Relaxed structures from a DFT study of Bi at the Σ9 (221)[1-10] symmetric tilt grain boundary in fcc Cu

They can include metastable forms and reference structures, such as a clean host or a free molecule. Learned potentials proposed many of the starting structures, and made any amorphous part.

A periodic cell (BiCu159), relaxed in r2SCAN with the first 24 atoms held:
160
Lattice="5.0567 7.5851 0 -5.0567 7.5851 0 0 0 24.3459" pbc="T T T"
Cu 0 0.867 0.545
Cu -2.528 8.452 0.545
Cu 0 8.452 0.545
Cu 2.528 8.452 0.545
Cu -1.264 2.915 1.049
Cu 1.264 2.915 1.049
Cu -1.264 10.5 1.049
Cu 1.264 10.5 1.049
Cu -2.529 5.087 1.557
Cu 0 5.087 1.557
Cu 2.529 5.087 1.557
Cu 0 12.672 1.557
Cu -3.793 8.88 22.789
Cu -1.264 8.88 22.789
Cu 1.264 8.88 22.789
Cu 3.793 8.88 22.789
Cu -2.529 6.708 23.297
Cu 0 6.707 23.297
Cu 2.529 6.708 23.297
Cu 0 14.293 23.297
Cu -1.264 4.66 23.801
Cu 1.264 4.66 23.801
Cu -1.264 12.245 23.801
Cu 1.264 12.245 23.801
Cu -3.791 7.162 2.204
Cu -1.262 7.158 2.195
Cu 1.267 7.161 2.203
Cu 3.795 7.161 2.21
Cu 0.005 1.713 2.848
Cu -2.523 9.304 2.841
Cu 0.006 9.304 2.84
Cu 2.534 9.298 2.847
Cu -1.259 3.846 3.377
Cu 1.269 3.852 3.379
Cu -1.259 11.446 3.382
Cu 1.27 11.437 3.379
Cu -2.521 5.947 3.957
Cu 0.006 5.948 3.956
Cu 2.534 5.962 3.978
Cu 0.008 13.547 3.978
Cu -3.784 8.08 4.588
Cu -1.255 8.068 4.557
Cu 1.275 8.079 4.587
Cu 3.802 8.082 4.602
Cu 0.01 2.612 5.191
Cu -2.521 10.203 5.176
Cu 0.013 10.204 5.177
Cu 2.541 10.198 5.192
Cu -1.253 4.709 5.749
Cu 1.273 4.723 5.751
Cu -1.252 12.322 5.769
Cu 1.279 12.309 5.752
Cu -2.517 6.841 6.295
Cu 0.017 6.84 6.294
Cu 2.545 6.874 6.348
Cu 0.012 14.46 6.349
Cu -1.249 8.935 6.894
Cu -3.789 8.981 6.983
Cu 1.291 8.98 6.982
Cu 3.807 8.984 7.005
Cu -2.531 11.094 7.546
Cu 0.034 11.095 7.547
Cu 0.008 3.49 7.586
Cu 2.55 11.075 7.588
Cu -1.246 5.638 8.056
Cu 1.301 5.64 8.067
Cu 1.264 13.227 8.069
Cu -1.245 13.258 8.108
Cu -2.572 7.636 8.651
Cu 0.083 7.634 8.65
Cu 0.005 0.197 8.773
Cu 2.564 7.779 8.773
Cu -1.242 2.287 9.518
Cu 1.167 2.297 9.512
Cu 1.407 9.88 9.515
Bi -1.242 9.684 9.638
Cu -2.492 4.569 9.859
Cu 0.007 4.569 9.856
Cu 2.507 4.585 9.887
Cu 0.065 12.171 9.891
Cu -3.769 6.598 10.522
Cu -1.243 6.61 10.521
Cu 1.283 6.595 10.523
Cu 3.813 6.569 10.518
Cu -0.001 3.046 11.604
Cu 2.575 10.628 11.603
Cu -2.589 10.681 11.708
Cu 0.108 10.677 11.71
Cu -3.784 8.548 12.011
Cu 1.303 8.545 12.013
Cu 3.816 8.537 11.962
Cu -1.239 8.557 12.177
Cu 2.548 6.453 12.641
Cu 0.023 14.039 12.64
Cu -2.505 6.474 12.654
Cu 0.019 6.472 12.655
Cu -1.245 4.417 13.256
Cu 1.259 4.428 13.293
Cu -1.243 12.002 13.289
Cu 1.31 12.015 13.291
Cu 0.014 2.283 13.871
Cu -2.518 9.877 13.939
Cu 0.025 9.877 13.941
Cu 2.548 9.868 13.871
Cu -3.775 7.779 14.422
Cu 1.28 7.777 14.424
Cu 3.809 7.778 14.403
Cu -1.246 7.774 14.485
Cu 2.543 5.703 15.043
Cu 0.019 13.289 15.043
Cu -2.508 5.7 15.05
Cu 0.012 5.698 15.05
Cu -1.25 3.603 15.631
Cu 1.272 3.609 15.655
Cu -1.25 11.2 15.665
Cu 1.285 11.196 15.655
Cu 0.013 1.499 16.216
Cu 2.542 9.084 16.216
Cu -2.517 9.087 16.253
Cu 0.015 9.087 16.254
Cu -3.78 7.008 16.814
Cu -1.253 7.002 16.836
Cu 1.274 7.006 16.814
Cu 3.804 7.009 16.806
Cu -2.514 4.914 17.415
Cu 0.008 4.913 17.414
Cu 2.537 4.919 17.414
Cu 0.013 12.505 17.414
Cu -1.253 2.811 17.991
Cu 1.273 2.814 18.003
Cu -1.253 10.402 18.011
Cu 1.277 10.399 18.004
Cu 0.01 0.732 18.597
Cu -2.519 8.317 18.614
Cu 0.01 8.317 18.614
Cu 2.538 8.316 18.598
Cu -3.783 6.233 19.18
Cu -1.256 6.23 19.189
Cu 1.272 6.232 19.18
Cu 3.801 6.234 19.177
Cu -2.52 4.118 19.761
Cu 0.007 4.117 19.76
Cu 2.535 4.121 19.761
Cu 0.008 11.706 19.761
Cu -1.259 2.038 20.379
Cu 1.268 2.04 20.384
Cu -1.259 9.626 20.389
Cu 1.27 9.624 20.385
Cu -2.525 7.545 20.981
Cu 0.005 7.545 20.981
Cu 2.533 7.546 20.975
Cu 0.004 15.131 20.975
Cu -1.26 5.425 21.503
Cu 1.268 5.426 21.501
Cu -1.26 13.013 21.501
Cu 1.268 13.011 21.502
Cu 0.001 3.325 22.148
Cu -2.527 10.911 22.149
Cu 2.531 10.909 22.149
Cu 0.002 10.911 22.15

A periodic cell (Cu160), relaxed in r2SCAN with the first 24 atoms held:
160
Lattice="5.0567 7.5851 0 -5.0567 7.5851 0 0 0 24.3459" pbc="T T T"
Cu 0 0.867 0.545
Cu -2.528 8.452 0.545
Cu 0 8.452 0.545
Cu 2.528 8.452 0.545
Cu -1.264 2.915 1.049
Cu 1.264 2.915 1.049
Cu -1.264 10.5 1.049
Cu 1.264 10.5 1.049
Cu -2.529 5.087 1.557
Cu 0 5.087 1.557
Cu 2.529 5.087 1.557
Cu 0 12.672 1.557
Cu -3.793 8.88 22.789
Cu -1.264 8.88 22.789
Cu 1.264 8.88 22.789
Cu 3.793 8.88 22.789
Cu -2.529 6.708 23.297
Cu 0 6.707 23.297
Cu 2.529 6.708 23.297
Cu 0 14.293 23.297
Cu -1.264 4.66 23.801
Cu 1.264 4.66 23.801
Cu -1.264 12.245 23.801
Cu 1.264 12.245 23.801
Cu -3.79 7.168 2.22
Cu -1.261 7.168 2.22
Cu 1.267 7.168 2.22
Cu 3.795 7.168 2.22
Cu 0.007 1.727 2.858
Cu -2.522 9.312 2.858
Cu 0.007 9.312 2.858
Cu 2.535 9.312 2.857
Cu -1.257 3.867 3.395
Cu 1.272 3.867 3.395
Cu -1.257 11.452 3.395
Cu 1.272 11.452 3.395
Cu -2.52 5.972 3.993
Cu 0.008 5.972 3.993
Cu 2.536 5.972 3.993
Cu 0.008 13.557 3.993
Cu -3.781 8.099 4.611
Cu -1.253 8.098 4.611
Cu 1.276 8.098 4.611
Cu 3.804 8.098 4.611
Cu 0.013 2.635 5.211
Cu -2.515 10.22 5.211
Cu 0.013 10.22 5.211
Cu 2.542 10.22 5.211
Cu -1.25 4.75 5.788
Cu 1.278 4.75 5.788
Cu -1.25 12.335 5.788
Cu 1.278 12.335 5.788
Cu -2.51 6.897 6.363
Cu 0.018 6.897 6.363
Cu 2.547 6.897 6.363
Cu 0.018 14.482 6.363
Cu -3.773 8.997 7.02
Cu -1.244 8.997 7.02
Cu 1.284 8.997 7.02
Cu 3.812 8.997 7.02
Cu 0.019 3.509 7.598
Cu -2.509 11.094 7.598
Cu 0.019 11.094 7.598
Cu 2.547 11.094 7.598
Cu -3.768 5.701 8.106
Cu -1.24 5.701 8.106
Cu 1.288 5.701 8.106
Cu -1.24 13.286 8.106
Cu 0.025 0.218 8.803
Cu -2.503 7.803 8.803
Cu 0.025 7.803 8.803
Cu 2.554 7.803 8.803
Cu -1.239 2.282 9.495
Cu 1.289 2.283 9.495
Cu -1.239 9.868 9.494
Cu 1.289 9.868 9.495
Cu -2.496 4.513 9.845
Cu 0.033 4.513 9.845
Cu 2.561 4.513 9.845
Cu 0.033 12.098 9.845
Cu -3.763 6.525 10.5
Cu -1.235 6.525 10.5
Cu 1.294 6.525 10.5
Cu 3.822 6.525 10.5
Cu 0.015 2.974 11.562
Cu -2.514 10.559 11.562
Cu 0.015 10.559 11.562
Cu 2.543 10.559 11.562
Cu -3.777 8.497 11.937
Cu -1.248 8.497 11.936
Cu 1.28 8.497 11.937
Cu 3.809 8.497 11.937
Cu -2.508 6.433 12.619
Cu 0.021 6.433 12.619
Cu 2.549 6.433 12.619
Cu 0.021 14.018 12.619
Cu -1.248 4.367 13.194
Cu 1.28 4.367 13.194
Cu -1.248 11.952 13.194
Cu 1.28 11.952 13.194
Cu 0.015 2.243 13.835
Cu -2.514 9.828 13.835
Cu 0.015 9.828 13.835
Cu 2.543 9.828 13.835
Cu -3.777 7.748 14.384
Cu -1.248 7.748 14.384
Cu 1.28 7.748 14.384
Cu 3.809 7.748 14.384
Cu -2.514 5.658 14.99
Cu 0.014 5.658 14.99
Cu 2.543 5.658 14.99
Cu 0.014 13.243 14.99
Cu -1.252 3.572 15.591
Cu 1.277 3.572 15.591
Cu -1.252 11.158 15.591
Cu 1.276 11.158 15.591
Cu 0.012 1.473 16.189
Cu -2.516 9.058 16.189
Cu 0.012 9.058 16.189
Cu 2.54 9.058 16.189
Cu -3.782 6.977 16.773
Cu -1.254 6.977 16.773
Cu 1.274 6.977 16.773
Cu 3.803 6.977 16.773
Cu -2.519 4.888 17.37
Cu 0.009 4.888 17.37
Cu 2.538 4.888 17.37
Cu 0.009 12.474 17.37
Cu -1.254 2.793 17.964
Cu 1.274 2.793 17.964
Cu -1.254 10.378 17.964
Cu 1.274 10.378 17.964
Cu 0.009 0.712 18.573
Cu -2.519 8.297 18.573
Cu 0.009 8.297 18.573
Cu 2.538 8.297 18.573
Cu -3.785 6.213 19.151
Cu -1.257 6.213 19.151
Cu 1.272 6.213 19.151
Cu 3.8 6.213 19.151
Cu -2.522 4.105 19.733
Cu 0.007 4.105 19.733
Cu 2.535 4.105 19.733
Cu 0.007 11.69 19.733
Cu -1.259 2.026 20.362
Cu 1.269 2.026 20.362
Cu -1.259 9.611 20.362
Cu 1.269 9.611 20.362
Cu -2.524 7.536 20.962
Cu 0.004 7.536 20.962
Cu 2.532 7.536 20.962
Cu 0.004 15.121 20.962
Cu -1.261 5.42 21.487
Cu 1.268 5.42 21.487
Cu -1.261 13.005 21.487
Cu 1.268 13.005 21.487
Cu 0.002 3.322 22.133
Cu -2.526 10.907 22.133
Cu 0.002 10.907 22.133
Cu 2.53 10.907 22.133

A slab (BiCu159), relaxed in r2SCAN with the first 24 atoms held:
160
Lattice="5.0567 7.5851 0 -5.0567 7.5851 0 0 0 36.21" pbc="T T F"
Cu -3.795 8.882 16.549
Cu -1.267 8.882 16.549
Cu 1.262 8.882 16.549
Cu 3.79 8.882 16.549
Cu -2.531 6.708 17.066
Cu -0.002 6.707 17.066
Cu 2.526 6.708 17.066
Cu -0.002 14.293 17.066
Cu -1.267 4.665 17.564
Cu 1.262 4.665 17.564
Cu -1.267 12.25 17.564
Cu 1.262 12.25 17.564
Cu -0.002 0.872 18.65
Cu -2.531 8.457 18.65
Cu -0.002 8.457 18.65
Cu 2.526 8.457 18.65
Cu -1.267 2.915 19.148
Cu 1.262 2.915 19.148
Cu -1.267 10.5 19.148
Cu 1.262 10.5 19.148
Cu -2.531 5.089 19.665
Cu -0.002 5.089 19.665
Cu 2.526 5.089 19.665
Cu -0.002 12.674 19.665
Cu -2.524 6.701 6.482
Cu 0.004 6.701 6.481
Cu 2.532 6.701 6.48
Cu 0.004 14.286 6.481
Cu -1.26 4.63 6.993
Cu 1.268 4.63 6.992
Cu -1.26 12.215 6.992
Cu 1.268 12.215 6.993
Cu 0.004 2.544 7.545
Cu -2.524 10.13 7.546
Cu 0.004 10.13 7.546
Cu 2.532 10.13 7.546
Cu -3.788 8.056 8.107
Cu -1.26 8.056 8.108
Cu 1.269 8.055 8.108
Cu 3.797 8.055 8.107
Cu -2.524 5.918 8.775
Cu 0.005 5.919 8.775
Cu 2.533 5.919 8.775
Cu 0.004 13.504 8.775
Cu -1.26 3.784 9.339
Cu 1.268 3.785 9.339
Cu -1.26 11.37 9.339
Cu 1.268 11.37 9.339
Cu 0.004 1.676 9.928
Cu -2.525 9.261 9.928
Cu 0.004 9.261 9.928
Cu 2.533 9.261 9.928
Cu -3.789 7.175 10.537
Cu -1.261 7.175 10.537
Cu 1.267 7.175 10.537
Cu 3.796 7.175 10.537
Cu -2.526 5.055 11.122
Cu 0.002 5.055 11.122
Cu 2.53 5.055 11.121
Cu 0.002 12.64 11.122
Cu -1.262 2.941 11.712
Cu 1.266 2.941 11.711
Cu -1.262 10.526 11.71
Cu 1.266 10.526 11.712
Cu 0.002 0.848 12.33
Cu -2.527 8.433 12.33
Cu 0.001 8.433 12.33
Cu 2.53 8.433 12.33
Cu -3.791 6.33 12.912
Cu -1.262 6.33 12.912
Cu 1.266 6.33 12.912
Cu 3.794 6.33 12.911
Cu -2.528 4.204 13.488
Cu 0.001 4.204 13.488
Cu 2.529 4.203 13.486
Cu 0.001 11.788 13.486
Cu -1.263 2.109 14.118
Cu 1.265 2.109 14.117
Cu -1.263 9.694 14.116
Cu 1.265 9.694 14.118
Cu 0 0.018 14.721
Cu -2.528 7.603 14.722
Cu 0 7.603 14.722
Cu 2.529 7.603 14.721
Cu -1.265 5.471 15.248
Cu 1.264 5.471 15.247
Cu -1.265 13.056 15.246
Cu 1.263 13.056 15.247
Cu -0.001 3.353 15.891
Cu -2.529 10.938 15.889
Cu -0.001 10.938 15.889
Cu 2.528 10.938 15.891
Cu -3.794 7.145 20.327
Cu -1.266 7.147 20.329
Cu 1.261 7.145 20.327
Cu 3.79 7.144 20.323
Cu -0.002 1.677 20.966
Cu -2.529 9.261 20.967
Cu -0.002 9.261 20.967
Cu 2.527 9.262 20.967
Cu -1.266 3.808 21.494
Cu 1.262 3.808 21.49
Cu -1.266 11.393 21.494
Cu 1.264 11.393 21.49
Cu -2.528 5.901 22.097
Cu -0.003 5.901 22.097
Cu 2.525 5.901 22.097
Cu 0 13.486 22.097
Cu -3.791 7.997 22.729
Cu -1.264 7.997 22.742
Cu 1.262 7.997 22.729
Cu 3.792 7.995 22.727
Cu 0.001 2.534 23.303
Cu -2.529 10.121 23.304
Cu 0 10.121 23.304
Cu 2.527 10.119 23.303
Cu -1.265 4.64 23.884
Cu 1.263 4.638 23.88
Cu -1.265 12.225 23.884
Cu 1.263 12.223 23.88
Cu -2.533 6.731 24.506
Cu 0.003 6.731 24.506
Cu 2.526 6.733 24.5
Cu 0.001 14.317 24.5
Cu -3.793 8.844 25.096
Cu -1.266 8.85 25.112
Cu 1.261 8.844 25.095
Cu 3.792 8.843 25.094
Cu 0 3.38 25.674
Cu -2.528 10.962 25.681
Cu -0.001 10.963 25.68
Cu 2.528 10.965 25.674
Cu -1.264 5.473 26.274
Cu 1.272 5.46 26.286
Cu -1.264 13.046 26.284
Cu 1.258 13.044 26.286
Cu -2.528 7.581 26.882
Cu 0 7.581 26.882
Cu 2.529 7.567 26.876
Cu -0.002 15.152 26.877
Cu -1.263 2.12 27.432
Cu 1.262 2.121 27.438
Cu 1.268 9.707 27.437
Cu -1.264 9.731 27.479
Cu -2.521 4.264 28.088
Cu -0.006 4.265 28.089
Cu 2.525 4.253 28.116
Cu 0.004 11.838 28.116
Cu -3.785 6.337 28.662
Cu -1.264 6.338 28.661
Cu 1.258 6.338 28.662
Cu 3.792 6.324 28.665
Cu -0.007 0.818 29.214
Cu -2.532 8.423 29.233
Cu 0.007 8.423 29.233
Cu 2.538 8.403 29.213
Cu -1.263 2.899 29.717
Cu 1.187 2.904 29.744
Cu 1.345 10.491 29.744
Bi -1.262 10.664 30.371

A slab (BiCu160), relaxed in r2SCAN with the first 24 atoms held:
161
Lattice="5.0567 7.5851 0 -5.0567 7.5851 0 0 0 36.21" pbc="T T F"
Cu -3.795 8.882 16.549
Cu -1.267 8.882 16.549
Cu 1.262 8.882 16.549
Cu 3.79 8.882 16.549
Cu -2.531 6.708 17.066
Cu -0.002 6.707 17.066
Cu 2.526 6.708 17.066
Cu -0.002 14.293 17.066
Cu -1.267 4.665 17.564
Cu 1.262 4.665 17.564
Cu -1.267 12.25 17.564
Cu 1.262 12.25 17.564
Cu -0.002 0.872 18.65
Cu -2.531 8.457 18.65
Cu -0.002 8.457 18.65
Cu 2.526 8.457 18.65
Cu -1.267 2.915 19.148
Cu 1.262 2.915 19.148
Cu -1.267 10.5 19.148
Cu 1.262 10.5 19.148
Cu -2.531 5.089 19.665
Cu -0.002 5.089 19.665
Cu 2.526 5.089 19.665
Cu -0.002 12.674 19.665
Cu -2.525 6.701 6.481
Cu 0.004 6.701 6.482
Cu 2.532 6.701 6.482
Cu 0.004 14.286 6.482
Cu -1.261 4.63 6.992
Cu 1.268 4.63 6.992
Cu -1.26 12.215 6.993
Cu 1.268 12.215 6.993
Cu 0.004 2.544 7.545
Cu -2.525 10.129 7.546
Cu 0.004 10.13 7.545
Cu 2.532 10.129 7.545
Cu -3.788 8.055 8.108
Cu -1.26 8.056 8.108
Cu 1.268 8.056 8.108
Cu 3.796 8.055 8.108
Cu -2.524 5.918 8.775
Cu 0.004 5.918 8.775
Cu 2.532 5.918 8.775
Cu 0.004 13.504 8.776
Cu -1.261 3.784 9.339
Cu 1.267 3.784 9.339
Cu -1.261 11.369 9.34
Cu 1.268 11.369 9.339
Cu 0.004 1.676 9.928
Cu -2.525 9.261 9.929
Cu 0.004 9.261 9.928
Cu 2.532 9.261 9.928
Cu -3.789 7.175 10.538
Cu -1.261 7.175 10.537
Cu 1.267 7.175 10.537
Cu 3.795 7.175 10.538
Cu -2.526 5.055 11.121
Cu 0.002 5.055 11.121
Cu 2.53 5.055 11.122
Cu 0.002 12.64 11.122
Cu -1.262 2.941 11.711
Cu 1.265 2.941 11.712
Cu -1.263 10.526 11.711
Cu 1.265 10.526 11.711
Cu 0.001 0.848 12.33
Cu -2.527 8.433 12.331
Cu 0.001 8.433 12.329
Cu 2.529 8.433 12.331
Cu -3.791 6.33 12.912
Cu -1.263 6.33 12.911
Cu 1.266 6.33 12.911
Cu 3.794 6.33 12.912
Cu -2.528 4.203 13.486
Cu 0.001 4.204 13.487
Cu 2.529 4.203 13.487
Cu 0.001 11.788 13.488
Cu -1.263 2.109 14.117
Cu 1.265 2.109 14.117
Cu -1.263 9.694 14.117
Cu 1.264 9.694 14.117
Cu 0 0.018 14.721
Cu -2.529 7.602 14.722
Cu 0 7.603 14.721
Cu 2.528 7.603 14.721
Cu -1.265 5.471 15.247
Cu 1.264 5.471 15.247
Cu -1.265 13.056 15.247
Cu 1.263 13.056 15.247
Cu -0.001 3.353 15.889
Cu -2.529 10.938 15.888
Cu -0.001 10.938 15.892
Cu 2.528 10.938 15.889
Cu -3.794 7.144 20.323
Cu -1.265 7.145 20.325
Cu 1.262 7.145 20.326
Cu 3.792 7.144 20.324
Cu -0.002 1.678 20.966
Cu -2.532 9.263 20.969
Cu -0.002 9.264 20.965
Cu 2.528 9.263 20.97
Cu -1.266 3.809 21.491
Cu 1.263 3.808 21.491
Cu -1.266 11.395 21.495
Cu 1.263 11.395 21.495
Cu -2.529 5.9 22.096
Cu -0.001 5.898 22.096
Cu 2.527 5.9 22.095
Cu -0.001 13.484 22.099
Cu -3.797 7.994 22.726
Cu -1.266 7.999 22.727
Cu 1.265 7.999 22.727
Cu 3.796 7.994 22.726
Cu 0.001 2.536 23.304
Cu -2.531 10.124 23.307
Cu 0 10.122 23.302
Cu 2.532 10.124 23.307
Cu -1.266 4.638 23.882
Cu 1.265 4.638 23.882
Cu -1.266 12.222 23.891
Cu 1.265 12.223 23.891
Cu -2.531 6.733 24.494
Cu 0 6.738 24.491
Cu 2.53 6.733 24.494
Cu -0.001 14.312 24.511
Cu -3.792 8.841 25.089
Cu 3.79 8.841 25.09
Cu -1.268 8.851 25.093
Cu 1.267 8.851 25.094
Cu -0.001 3.376 25.676
Cu -2.532 10.963 25.691
Cu 0 10.96 25.683
Cu 2.531 10.963 25.693
Cu -1.263 5.476 26.273
Cu 1.266 5.477 26.272
Cu -1.267 13.049 26.293
Cu 1.27 13.05 26.294
Cu -2.52 7.566 26.876
Cu 0 7.578 26.87
Cu 2.521 7.565 26.876
Cu 0.001 15.159 26.872
Cu -1.265 2.11 27.443
Cu 1.267 2.11 27.443
Cu -1.262 9.698 27.454
Cu 1.264 9.697 27.455
Cu 0.002 4.234 28.034
Cu -2.531 4.254 28.109
Cu 2.534 4.254 28.108
Cu 0.001 11.841 28.111
Cu -3.8 6.336 28.67
Cu -1.288 6.342 28.689
Cu 1.289 6.342 28.688
Cu 3.802 6.336 28.67
Cu 0.001 0.836 29.218
Cu -2.539 8.431 29.222
Cu 0.001 8.408 29.248
Cu 2.541 8.43 29.223
Cu -1.257 10.486 29.745
Cu 1.26 10.486 29.746
Cu -1.279 2.912 29.779
Cu 1.282 2.912 29.778
Bi 0.003 5.097 30.725

A slab (BiCu159), relaxed in r2SCAN with the first 24 atoms held:
160
Lattice="5.0567 7.5851 0 -5.0567 7.5851 0 0 0 36.21" pbc="T T F"
Cu -3.795 8.882 16.549
Cu -1.267 8.882 16.549
Cu 1.262 8.882 16.549
Cu 3.79 8.882 16.549
Cu -2.531 6.708 17.066
Cu -0.002 6.707 17.066
Cu 2.526 6.708 17.066
Cu -0.002 14.293 17.066
Cu -1.267 4.665 17.564
Cu 1.262 4.665 17.564
Cu -1.267 12.25 17.564
Cu 1.262 12.25 17.564
Cu -0.002 0.872 18.65
Cu -2.531 8.457 18.65
Cu -0.002 8.457 18.65
Cu 2.526 8.457 18.65
Cu -1.267 2.915 19.148
Cu 1.262 2.915 19.148
Cu -1.267 10.5 19.148
Cu 1.262 10.5 19.148
Cu -2.531 5.089 19.665
Cu -0.002 5.089 19.665
Cu 2.526 5.089 19.665
Cu -0.002 12.674 19.665
Cu -2.525 6.701 6.48
Cu 0.003 6.7 6.48
Cu 2.532 6.7 6.481
Cu 0.004 14.285 6.481
Cu -1.261 4.63 6.991
Cu 1.268 4.629 6.991
Cu -1.26 12.214 6.992
Cu 1.268 12.214 6.991
Cu 0.004 2.544 7.545
Cu -2.525 10.129 7.545
Cu 0.004 10.129 7.544
Cu 2.532 10.129 7.545
Cu -3.789 8.056 8.107
Cu -1.261 8.055 8.107
Cu 1.268 8.055 8.107
Cu 3.797 8.055 8.107
Cu -2.525 5.918 8.775
Cu 0.004 5.918 8.774
Cu 2.533 5.918 8.775
Cu 0.004 13.503 8.775
Cu -1.261 3.784 9.338
Cu 1.268 3.784 9.339
Cu -1.261 11.369 9.339
Cu 1.268 11.369 9.338
Cu 0.004 1.676 9.927
Cu -2.525 9.261 9.928
Cu 0.004 9.261 9.927
Cu 2.532 9.261 9.926
Cu -3.79 7.175 10.537
Cu -1.261 7.175 10.536
Cu 1.267 7.174 10.537
Cu 3.796 7.174 10.537
Cu -2.527 5.055 11.122
Cu 0.002 5.055 11.12
Cu 2.53 5.055 11.122
Cu 0.002 12.64 11.121
Cu -1.263 2.94 11.71
Cu 1.266 2.941 11.711
Cu -1.263 10.526 11.711
Cu 1.265 10.525 11.71
Cu 0.001 0.848 12.33
Cu -2.528 8.433 12.33
Cu 0.001 8.433 12.33
Cu 2.529 8.433 12.329
Cu -3.792 6.33 12.912
Cu -1.263 6.33 12.911
Cu 1.265 6.33 12.911
Cu 3.795 6.33 12.912
Cu -2.528 4.202 13.487
Cu 0 4.204 13.485
Cu 2.529 4.203 13.488
Cu 0.001 11.789 13.486
Cu -1.264 2.109 14.117
Cu 1.264 2.109 14.117
Cu -1.264 9.694 14.117
Cu 1.264 9.694 14.117
Cu 0 0.018 14.722
Cu -2.529 7.603 14.721
Cu 0 7.603 14.722
Cu 2.528 7.603 14.72
Cu -1.265 5.471 15.246
Cu 1.263 5.471 15.247
Cu -1.265 13.056 15.247
Cu 1.264 13.056 15.247
Cu -0.001 3.354 15.889
Cu -2.529 10.937 15.89
Cu 0 10.939 15.889
Cu 2.528 10.938 15.891
Cu -3.793 7.144 20.325
Cu -1.266 7.144 20.325
Cu 1.262 7.144 20.323
Cu 3.792 7.144 20.323
Cu -0.002 1.676 20.966
Cu -2.529 9.264 20.966
Cu 0.001 9.261 20.967
Cu 2.527 9.262 20.968
Cu -1.265 3.81 21.491
Cu 1.263 3.808 21.491
Cu -1.265 11.393 21.492
Cu 1.262 11.395 21.492
Cu -2.53 5.9 22.106
Cu -0.001 5.899 22.093
Cu 2.528 5.901 22.094
Cu -0.001 13.485 22.094
Cu -3.791 7.995 22.728
Cu -1.266 7.995 22.728
Cu 1.264 7.994 22.727
Cu 3.793 7.994 22.726
Cu 0.001 2.534 23.303
Cu -2.528 10.119 23.305
Cu 0 10.119 23.303
Cu 2.529 10.124 23.298
Cu -1.263 4.638 23.888
Cu 1.263 4.638 23.878
Cu -1.264 12.223 23.878
Cu 1.262 12.223 23.888
Cu -2.528 6.734 24.518
Cu 0.001 6.732 24.496
Cu 2.529 6.732 24.499
Cu 0 14.317 24.496
Cu -3.792 8.839 25.097
Cu -1.265 8.838 25.098
Cu 1.266 8.846 25.089
Cu 3.791 8.846 25.088
Cu 0.004 3.378 25.674
Cu -2.528 10.963 25.671
Cu -0.004 10.962 25.676
Cu 2.529 10.964 25.673
Cu -1.263 5.476 26.287
Cu 1.266 5.469 26.274
Cu -1.263 13.054 26.274
Cu 1.266 13.061 26.288
Cu -2.528 7.593 26.924
Cu 0.003 7.572 26.874
Cu 2.53 7.575 26.871
Cu -0.001 15.156 26.875
Cu -1.255 2.121 27.432
Cu 1.277 2.11 27.436
Cu -1.276 9.695 27.437
Cu 1.258 9.706 27.433
Cu -2.527 4.258 28.08
Cu 0.005 4.261 28.091
Cu 2.529 4.253 28.08
Cu -0.003 11.845 28.09
Cu -3.803 6.317 28.681
Cu -1.25 6.318 28.68
Cu 1.277 6.322 28.66
Cu 3.784 6.321 28.661
Cu -0.023 0.834 29.224
Cu 0.027 8.419 29.225
Cu 2.53 8.425 29.209
Cu -1.271 2.925 29.716
Cu 1.258 2.919 29.71
Cu -1.253 10.506 29.712
Cu 1.274 10.511 29.717
Bi -2.526 8.151 30.304
